Relaxed crystal structures

Li6Mn2O7 (P-1), relaxed in r2SCAN:
{"group": "P-1", "cell": {"a": 4.898, "b": 4.931, "c": 5.678, "alpha": 88.19, "beta": 73.27, "gamma": 78.12}, "sites": [["Li", "2i", 0.2641, 0.5801, 0.4389], ["Li", "2i", 0.2765, 0.131, 0.1675], ["Li", "2i", 0.2967, 0.142, 0.6911], ["Mn", "2i", 0.2452, 0.6385, 0.9303], ["O", "1a", 0, 0, 0], ["O", "2i", 0.0048, 0.505, 0.7711], ["O", "2i", 0.4628, 0.7603, 0.6445], ["O", "2i", 0.4855, 0.7171, 0.1191]]}

Li2MnO3 (C2/m), relaxed in r2SCAN:
{"group": "C2/m", "cell": {"a": 4.908, "b": 8.486, "c": 4.997, "beta": 109.44}, "sites": [["Mn", "4g", 0, 0.1671, 0], ["Li", "2b", 0, 0.5, 0], ["Li", "2c", 0, 0, 0.5], ["Li", "4h", 0, 0.661, 0.5], ["O", "4i", 0.2186, 0, 0.2273], ["O", "8j", 0.2543, 0.3211, 0.2236]]}

Li8CrO6 (P63cm), relaxed in r2SCANh:
{"group": "P6_3cm", "cell": {"a": 5.465, "c": 10.647}, "sites": [["Li", "4b", "1/3", "2/3", 0], ["Li", "6c", 0.3138, 0, 0.14], ["Li", "6c", 0.3924, 0, 0.7784], ["Cr", "2a", 0, 0, 0.4119], ["O", "2a", 0, 0, 0.2421], ["O", "4b", "1/3", "2/3", 0.1902], ["O", "6c", 0.3082, 0, 0.9571]]}
